Relaxed structures from a DFT study of a regular Si-Si bond near the interface of SiO2 on Si0.5Ge0.5(001) strained to Si

They can include metastable forms and reference structures, such as a clean host or a free molecule. Learned potentials proposed many of the starting structures, and made any amorphous part.

A reaction's end (Ge44H7O69Si89, charge +1), relaxed in r2SCAN:
209
Lattice="10.8886 0 0 0 10.8886 0 0.5626 0.159 30.5215" pbc="T T T"
O 2.862 8.152 0.135
O 8.378 2.662 0.248
Si 4.391 4.141 0.629
Si 1.689 7.077 0.583
Si 3.932 9.314 0.625
Si 1.316 1.232 0.706
Si 9.131 9.096 0.742
Si 7.281 1.538 0.758
Si 9.447 3.777 0.83
Si 7.495 7.342 0.753
Si 2.796 5.39 1.867
Ge 5.619 8.224 1.938
Ge 5.717 2.793 2.043
Si 8.31 5.489 1.987
Ge 0.134 8.225 1.956
Si 2.81 10.871 2.001
Si 8.275 10.815 2.112
Ge 0.107 2.633 2.169
Ge 4.203 6.76 3.3
Ge 4.217 1.383 3.354
Si 1.532 4.079 3.393
Ge 9.71 6.785 3.421
Si 1.486 9.546 3.422
Ge 9.62 1.261 3.548
Si 7.019 4.154 3.464
Si 6.877 9.547 3.479
Si 2.874 8.17 4.734
Si 2.888 2.76 4.784
Si 8.321 2.76 4.845
Ge 0.168 5.392 4.846
Ge 5.555 5.429 4.822
Si 8.305 8.186 4.788
Ge 0.143 10.805 4.918
Ge 5.53 10.893 4.865
Ge 1.547 1.375 6.216
Ge 6.964 1.39 6.237
Si 4.195 4.08 6.229
Ge 1.568 6.812 6.206
Ge 6.972 6.817 6.214
Si 4.152 9.505 6.212
Si 9.662 4.061 6.251
Si 9.612 9.481 6.263
Ge 5.587 2.77 7.647
Si 2.869 5.418 7.632
Si 8.297 5.402 7.612
Ge 0.152 8.169 7.631
Ge 5.575 8.207 7.624
Si 2.837 10.848 7.62
Si 8.289 10.861 7.633
Ge 0.16 2.736 7.656
Ge 4.18 1.356 9.001
Si 1.548 4.076 9.041
Ge 9.647 6.768 9.015
Si 1.513 9.521 9.044
Si 6.948 9.544 9.04
Ge 9.633 1.343 9.056
Si 6.984 4.09 9.055
Ge 4.204 6.803 9.052
Si 2.891 2.744 10.434
Ge 11.031 5.384 10.43
Si 2.858 8.201 10.45
Si 8.298 8.168 10.382
Ge 5.551 10.888 10.43
Si 8.306 2.746 10.465
Ge 5.602 5.415 10.466
Ge 11.023 10.838 10.469
Ge 1.566 1.354 11.837
Ge 1.537 6.765 11.834
Si 9.592 9.476 11.809
Si 4.183 9.568 11.846
Ge 6.906 1.394 11.865
Si 4.221 4.069 11.863
Si 9.666 4.072 11.861
Ge 7.009 6.814 11.858
Ge 11.088 2.75 13.234
Ge 10.953 8.104 13.195
Ge 5.597 8.243 13.2
Si 8.215 10.799 13.166
Si 2.905 5.405 13.253
Si 8.34 5.409 13.271
Si 2.876 10.888 13.301
Ge 5.559 2.79 13.368
Ge 9.592 1.295 14.449
Si 1.472 9.429 14.517
Ge 4.26 6.853 14.612
Si 1.604 4.06 14.664
Si 7.019 4.149 14.731
Si 6.925 9.536 14.687
Ge 4.17 1.388 14.817
Ge 9.658 6.748 14.753
Si 10.935 10.748 15.744
Si 8.377 2.669 15.961
Si 2.8 8.17 15.964
Ge 11.132 5.356 16.104
Ge 5.787 5.689 16.104
Si 8.237 8.148 16.095
Si 3.015 2.959 16.241
Ge 5.608 10.884 16.179
O 1.047 0.841 16.586
Si 9.384 9.796 17.177
Si 10.08 3.587 17.276
Si 7.301 1.181 17.403
Si 4.231 4.572 17.367
Si 1.847 6.558 17.375
Si 3.955 9.617 17.361
Si 0.787 1.952 17.734
O 2.284 2.594 17.731
Ge 6.867 7.175 17.781
O 3.072 5.615 17.92
O 8.414 10.922 17.872
H 3.033 10.576 18.035
O 5.037 3.964 18.646
H 9.664 3.99 18.634
O 6.853 2.016 18.732
O 1.139 7.204 18.718
O 10.208 9.15 18.688
Si 5.303 8.581 18.903
O 11.204 1.077 19.046
H 10.745 9.908 19.016
Si 6.354 3.409 19.393
O 7.569 4.499 19.418
O 9.54 6.564 19.396
Si 10.711 7.648 19.489
Si 7.968 6.068 19.651
O 5.939 9.863 19.733
O 4.735 7.552 20.054
Si 10.955 1.254 20.649
O 5.904 3.111 20.898
O 11.078 8.192 20.944
O 9.373 1.204 21.023
O 0.742 2.638 21.074
O 7.779 6.345 21.249
Si 5.658 10.427 21.236
O 4.668 0.809 21.296
O 0.73 10.787 21.274
O 3.308 3.015 21.496
Si 4.753 2.365 21.749
Si 4.576 7.689 21.668
O 7.069 10.914 21.827
O 1.618 5.003 21.874
Si 1.823 3.384 22.024
O 3.05 7.306 22.035
Si 10.96 9.468 21.958
Si 8.612 0.281 22.141
O 4.965 9.216 22.07
O 9.377 9.736 22.154
O 5.541 6.675 22.461
Si 7.038 6.119 22.692
Si 2.347 6.088 22.839
O 7.017 4.559 23.142
O 5.235 2.543 23.283
O 0.813 9.165 23.335
O 1.511 2.83 23.504
O 8.751 0.986 23.57
O 3.486 5.249 23.617
O 1.335 6.682 23.939
O 7.723 6.981 23.874
Si 6.23 3.517 24.121
H 1.945 3.207 24.278
Si 0.677 8.044 24.503
O 10.024 7.748 24.771
Si 8.098 1.215 25.03
O 7.227 2.578 24.972
O 5.363 4.392 25.168
Si 3.927 5.119 25.163
Si 8.587 7.22 25.227
O 7.19 10.806 25.418
O 2.761 4.183 25.797
O 4.025 6.576 25.839
O 1.377 8.58 25.83
O 9.331 1.425 26.048
O 8.724 5.812 26.026
O 7.961 8.372 26.182
O 5.441 8.826 26.193
Si 6.88 9.558 26.421
H 2.819 10.592 26.357
O 0.777 2.671 26.651
Si 4.555 7.665 26.921
Si 2.159 9.432 26.966
Si 2.05 3.554 27.11
Si 10.177 2.231 27.159
O 9.385 3.612 27.491
Si 8.987 5.188 27.503
O 3.279 8.413 27.582
O 3.139 2.616 27.841
O 5.299 4.166 27.918
O 6.915 10.176 27.921
O 5.44 6.843 28.009
O 1.638 4.778 28.069
O 1.107 9.954 28.079
O 5.403 1.463 28.249
O 10.203 6.04 28.187
O 7.622 5.347 28.346
O 10.377 1.193 28.392
Si 4.588 2.83 28.523
Si 6.036 5.454 28.599
Si 6.167 0.238 28.998
Si 0.6 5.534 29.047
Si 11.027 10.762 29.092
O 9.907 9.744 29.685
O 1.422 6.723 29.772
H 7.754 7.274 29.844
O 5.1 10.222 29.818
O 7.26 0.915 29.971
O 4.435 3.132 30.109
O 10.923 4.467 30.11
H 2.441 2.274 30.209
O 5.754 5.392 30.202
O 0.946 0.314 30.416

A reaction's end (Ge44H7O69Si89, charge +1), relaxed in HSE06:
209
Lattice="10.8886 0 0 0 10.8886 0 0.5626 0.159 30.5215" pbc="T T T"
O 2.879 8.15 0.153
O 8.383 2.668 0.272
Si 4.408 4.153 0.626
Si 1.707 7.077 0.593
Si 3.947 9.312 0.635
Si 1.329 1.221 0.706
Si 7.29 1.538 0.766
Si 7.518 7.343 0.775
Si 9.153 9.101 0.752
Si 9.452 3.779 0.853
Si 2.817 5.397 1.875
Ge 5.635 8.223 1.949
Ge 5.724 2.796 2.046
Si 8.32 5.491 2.011
Ge 0.15 8.225 1.966
Si 2.814 10.862 2.009
Si 8.287 10.816 2.118
Ge 0.123 2.626 2.174
Ge 4.216 6.764 3.31
Ge 4.221 1.385 3.354
Si 1.548 4.081 3.392
Ge 9.723 6.79 3.432
Si 1.499 9.544 3.435
Si 7.024 4.155 3.474
Si 6.89 9.551 3.485
Ge 9.63 1.262 3.556
Si 2.888 8.174 4.743
Si 2.899 2.766 4.786
Si 8.331 2.764 4.849
Ge 0.184 5.393 4.847
Ge 5.563 5.432 4.831
Si 8.317 8.193 4.792
Ge 0.154 10.806 4.925
Ge 5.538 10.899 4.864
Ge 1.558 1.382 6.217
Ge 6.972 1.395 6.24
Si 4.201 4.086 6.234
Ge 1.58 6.814 6.21
Ge 6.984 6.823 6.217
Si 4.163 9.513 6.214
Si 9.671 4.068 6.251
Si 9.62 9.486 6.268
Ge 5.595 2.777 7.648
Si 2.88 5.425 7.638
Si 8.308 5.407 7.612
Ge 0.159 8.17 7.631
Ge 5.587 8.216 7.623
Si 2.847 10.854 7.619
Si 8.302 10.87 7.632
Ge 0.17 2.747 7.655
Ge 4.186 1.365 9.002
Si 1.557 4.086 9.044
Ge 9.656 6.77 9.02
Si 1.52 9.529 9.035
Si 6.967 9.552 9.034
Ge 9.64 1.359 9.055
Si 6.992 4.099 9.053
Ge 4.213 6.815 9.052
Si 2.898 2.758 10.434
Ge 11.041 5.389 10.44
Si 2.861 8.216 10.441
Si 8.306 8.173 10.382
Ge 5.573 10.9 10.416
Si 8.313 2.764 10.466
Ge 5.611 5.424 10.463
Ge 11.032 10.85 10.457
Ge 1.569 1.365 11.831
Ge 1.549 6.781 11.835
Si 9.604 9.491 11.796
Si 4.199 9.581 11.82
Ge 6.912 1.412 11.861
Si 4.226 4.083 11.861
Si 9.664 4.085 11.873
Ge 7.014 6.822 11.859
Si 8.206 10.79 13.146
Ge 11.085 2.749 13.241
Ge 10.962 8.13 13.19
Ge 5.581 8.243 13.187
Si 2.912 5.417 13.252
Si 8.346 5.433 13.284
Si 2.926 10.924 13.27
Ge 5.57 2.809 13.365
Ge 9.528 1.313 14.454
Si 1.562 9.427 14.466
Ge 4.264 6.857 14.625
Si 1.595 4.083 14.655
Si 7.016 4.17 14.739
Si 6.895 9.552 14.658
Ge 4.18 1.423 14.826
Ge 9.664 6.79 14.757
Si 11.095 10.884 15.578
Si 8.363 2.694 15.982
Si 2.815 8.182 15.981
Ge 11.131 5.389 16.088
Ge 5.798 5.711 16.127
Si 8.201 8.191 16.053
Si 3.013 3.01 16.232
Ge 5.606 10.888 16.171
O 1.076 0.939 16.541
H 10.563 9.998 16.817
Si 10.077 3.626 17.255
Si 7.282 1.193 17.403
Si 4.205 4.622 17.38
Si 1.805 6.603 17.393
Si 3.985 9.61 17.379
Si 9.194 9.605 17.531
Si 0.795 2.021 17.731
O 2.29 2.657 17.718
Ge 6.924 7.151 17.808
O 3.044 5.667 17.916
O 8.425 10.971 17.895
H 3.066 10.568 18.051
H 9.631 4.014 18.601
O 6.769 2.019 18.701
O 4.996 3.996 18.652
O 1.046 7.266 18.673
O 9.83 8.896 18.826
Si 5.329 8.549 18.92
O 11.216 1.179 19.026
Si 6.294 3.402 19.399
O 7.533 4.455 19.428
O 9.604 6.345 19.515
Si 10.608 7.62 19.511
Si 8.014 5.99 19.694
O 5.945 9.838 19.742
O 4.753 7.521 20.058
Si 10.946 1.214 20.625
O 5.837 3.089 20.892
O 9.36 1.157 20.994
O 11.062 8.11 20.97
O 0.698 2.587 21.141
Si 5.659 10.394 21.248
O 0.727 10.749 21.226
O 4.667 0.771 21.304
O 7.742 6.305 21.264
O 3.263 2.945 21.539
Si 4.569 7.658 21.671
Si 4.719 2.322 21.765
O 7.07 10.869 21.836
O 1.602 4.954 21.906
Si 10.962 9.431 21.91
O 3.047 7.254 22.009
Si 8.619 0.244 22.128
Si 1.784 3.335 22.071
O 4.949 9.186 22.066
O 9.385 9.709 22.151
O 5.534 6.668 22.488
Si 7.023 6.096 22.713
Si 2.333 6.061 22.837
O 6.987 4.538 23.155
O 5.228 2.503 23.285
O 0.818 9.165 23.302
O 8.746 0.965 23.553
O 1.49 2.809 23.562
O 3.475 5.239 23.628
O 1.335 6.685 23.93
O 7.725 6.947 23.89
Si 6.212 3.483 24.123
H 1.917 3.216 24.32
Si 0.677 8.056 24.47
O 10.027 7.758 24.753
Si 8.112 1.204 25.013
O 7.222 2.552 24.962
O 5.335 4.34 25.174
Si 3.923 5.109 25.165
Si 8.603 7.217 25.224
O 7.216 10.797 25.432
O 2.744 4.207 25.82
O 4.064 6.565 25.832
O 1.373 8.595 25.8
O 9.347 1.442 26.021
O 8.763 5.818 26.034
O 7.971 8.363 26.183
O 5.458 8.823 26.208
Si 6.897 9.552 26.429
H 2.825 10.593 26.351
O 0.789 2.669 26.676
Si 4.566 7.658 26.916
Si 2.158 9.427 26.941
Si 2.059 3.555 27.129
Si 10.182 2.228 27.15
O 9.394 3.609 27.494
Si 9.007 5.188 27.505
O 3.275 8.4 27.553
O 3.164 2.624 27.841
O 5.336 4.157 27.929
O 6.922 10.174 27.929
O 5.436 6.836 28.016
O 1.649 4.756 28.113
O 1.11 9.942 28.063
O 10.223 6.028 28.201
O 5.413 1.462 28.276
O 7.64 5.366 28.34
O 10.367 1.171 28.37
Si 4.607 2.835 28.529
Si 6.055 5.457 28.599
Si 6.182 0.235 29.009
Si 0.611 5.529 29.07
Si 11.037 10.755 29.075
O 9.931 9.74 29.698
O 1.438 6.714 29.793
O 5.123 10.222 29.84
H 7.784 7.26 29.87
O 7.272 0.911 29.984
O 4.438 3.154 30.109
O 10.924 4.485 30.146
H 2.493 2.268 30.239
O 5.779 5.394 30.203
O 0.966 0.329 30.385

A reaction's end (Ge44H7O69Si89, charge +1), relaxed in HSE06:
209
Lattice="10.8886 0 0 0 10.8886 0 0.5626 0.159 30.5215" pbc="T T T"
O 2.869 8.138 0.156
O 8.375 2.656 0.272
Si 4.392 4.144 0.633
Si 1.697 7.064 0.6
Si 3.935 9.299 0.647
Si 1.322 1.204 0.714
Si 7.279 1.53 0.769
Si 7.507 7.331 0.779
Si 9.138 9.09 0.757
Si 9.446 3.767 0.851
Si 2.807 5.388 1.885
Ge 5.712 2.784 2.048
Si 8.314 5.478 2.011
Ge 0.138 8.214 1.969
Ge 5.626 8.212 1.955
Si 2.804 10.847 2.021
Si 8.275 10.807 2.121
Ge 0.118 2.617 2.174
Ge 4.209 6.754 3.318
Ge 4.213 1.372 3.361
Si 1.541 4.068 3.399
Ge 9.714 6.777 3.436
Si 1.487 9.528 3.443
Si 7.017 4.143 3.475
Si 6.882 9.539 3.491
Ge 9.624 1.252 3.556
Si 2.892 2.752 4.792
Ge 5.558 5.42 4.835
Si 2.879 8.161 4.75
Si 8.309 8.18 4.796
Si 8.324 2.752 4.851
Ge 0.176 5.38 4.853
Ge 0.143 10.794 4.931
Ge 5.532 10.886 4.872
Ge 1.552 1.367 6.223
Ge 6.969 1.38 6.244
Si 4.197 4.071 6.238
Ge 1.574 6.799 6.217
Ge 6.978 6.81 6.223
Si 4.156 9.499 6.22
Si 9.665 4.054 6.255
Si 9.611 9.472 6.273
Si 2.875 5.408 7.642
Si 8.305 5.395 7.617
Ge 0.154 8.159 7.635
Ge 5.581 8.202 7.63
Si 2.843 10.84 7.626
Si 8.292 10.852 7.641
Ge 0.163 2.73 7.66
Ge 5.593 2.764 7.651
Ge 4.187 1.349 9.006
Si 1.553 4.068 9.048
Ge 9.652 6.759 9.023
Si 1.516 9.515 9.043
Si 6.954 9.537 9.048
Ge 9.638 1.337 9.06
Si 6.991 4.084 9.056
Ge 4.208 6.799 9.057
Si 2.897 2.737 10.436
Ge 11.039 5.377 10.438
Si 2.859 8.2 10.447
Si 8.305 8.162 10.387
Ge 5.559 10.884 10.437
Si 8.312 2.744 10.465
Ge 5.61 5.41 10.466
Ge 11.029 10.83 10.47
Ge 1.574 1.345 11.838
Ge 1.543 6.767 11.838
Si 9.6 9.471 11.811
Si 4.177 9.565 11.842
Ge 6.921 1.391 11.868
Si 4.227 4.064 11.859
Si 9.668 4.065 11.864
Ge 7.014 6.808 11.861
Ge 11.089 2.735 13.232
Si 2.92 5.407 13.245
Ge 10.962 8.106 13.203
Ge 5.592 8.242 13.187
Si 8.227 10.793 13.169
Si 8.349 5.404 13.272
Si 2.878 10.878 13.307
Ge 5.571 2.789 13.362
Ge 9.62 1.268 14.465
Si 1.476 9.434 14.537
Si 1.604 4.066 14.642
Ge 4.271 6.851 14.612
Si 7.026 4.148 14.73
Si 6.92 9.528 14.667
Ge 4.19 1.377 14.807
Ge 9.644 6.76 14.754
Si 10.901 10.688 15.793
Si 8.371 2.644 15.944
Si 2.807 8.159 15.965
Ge 11.151 5.38 16.085
Ge 5.815 5.708 16.103
Si 8.225 8.177 16.078
Si 3.054 2.989 16.19
Ge 5.626 10.872 16.176
O 1.009 0.774 16.684
Si 10.045 3.631 17.242
Si 4.25 4.591 17.349
Si 9.408 9.711 17.287
Si 7.329 1.154 17.405
Si 1.851 6.565 17.397
Si 3.979 9.596 17.356
Si 0.801 2.048 17.623
O 2.3 2.615 17.683
Ge 6.904 7.17 17.788
O 3.079 5.608 17.912
O 8.45 10.925 17.878
H 3.066 10.558 18.036
O 5.053 3.949 18.611
H 9.69 3.961 18.636
O 10.129 9.048 18.63
O 6.871 2.014 18.714
O 1.128 7.191 18.716
H 0.392 0.151 18.855
Si 5.326 8.567 18.904
O 0.359 1.099 19.079
Si 6.367 3.406 19.369
O 7.585 4.488 19.405
O 9.578 6.503 19.442
Si 10.665 7.71 19.414
Si 8.012 6.05 19.66
O 5.937 9.866 19.726
O 4.753 7.558 20.067
Si 10.942 1.295 20.769
O 5.897 3.109 20.868
O 11.072 8.208 20.898
O 0.753 2.689 21.023
O 9.367 1.269 21.076
Si 5.648 10.44 21.216
O 4.648 0.815 21.267
O 7.768 6.315 21.253
O 0.724 10.823 21.296
O 3.305 3.027 21.474
Si 4.749 2.368 21.719
Si 4.593 7.706 21.677
O 7.052 10.956 21.804
O 1.63 5.037 21.861
Si 10.934 9.456 21.906
Si 1.837 3.43 22.002
O 3.068 7.331 22.047
Si 8.587 0.286 22.147
O 4.974 9.236 22.069
O 9.355 9.755 22.091
O 5.555 6.704 22.483
Si 7.041 6.116 22.698
Si 2.346 6.122 22.835
O 6.989 4.56 23.154
O 5.221 2.537 23.253
O 0.763 9.181 23.3
O 1.48 2.842 23.454
O 8.734 0.946 23.591
O 3.461 5.262 23.622
O 1.321 6.715 23.919
O 7.748 6.961 23.879
Si 6.202 3.505 24.111
H 1.876 3.206 24.252
Si 0.664 8.078 24.482
O 10.024 7.774 24.796
Si 8.075 1.205 25.043
O 7.198 2.558 24.952
O 5.317 4.35 25.162
Si 3.9 5.109 25.163
Si 8.593 7.223 25.236
O 7.172 10.802 25.446
O 2.72 4.189 25.792
O 4.027 6.557 25.845
O 1.393 8.637 25.781
O 9.309 1.442 26.049
O 8.749 5.822 26.04
O 7.944 8.368 26.181
O 5.429 8.813 26.212
Si 6.863 9.548 26.439
H 2.842 10.611 26.401
O 0.768 2.658 26.66
Si 4.54 7.649 26.928
Si 2.156 9.441 26.96
Si 2.038 3.549 27.113
Si 10.166 2.228 27.165
O 9.387 3.615 27.499
Si 8.994 5.192 27.515
O 3.253 8.393 27.568
O 3.145 2.627 27.83
O 5.322 4.15 27.926
O 6.893 10.167 27.937
O 5.417 6.827 28.019
O 1.622 4.758 28.083
O 1.086 9.94 28.064
O 10.206 6.034 28.21
O 5.387 1.456 28.281
O 7.622 5.362 28.339
O 10.361 1.174 28.383
Si 4.585 2.833 28.531
Si 6.038 5.448 28.605
Si 6.159 0.232 29.02
Si 0.599 5.521 29.069
Si 11.02 10.75 29.088
O 9.911 9.735 29.701
O 1.436 6.696 29.794
H 7.771 7.252 29.873
O 5.103 10.218 29.85
O 7.257 0.91 29.982
O 4.413 3.156 30.107
O 10.916 4.465 30.133
H 2.485 2.236 30.232
O 5.766 5.384 30.205
O 0.952 0.312 30.397
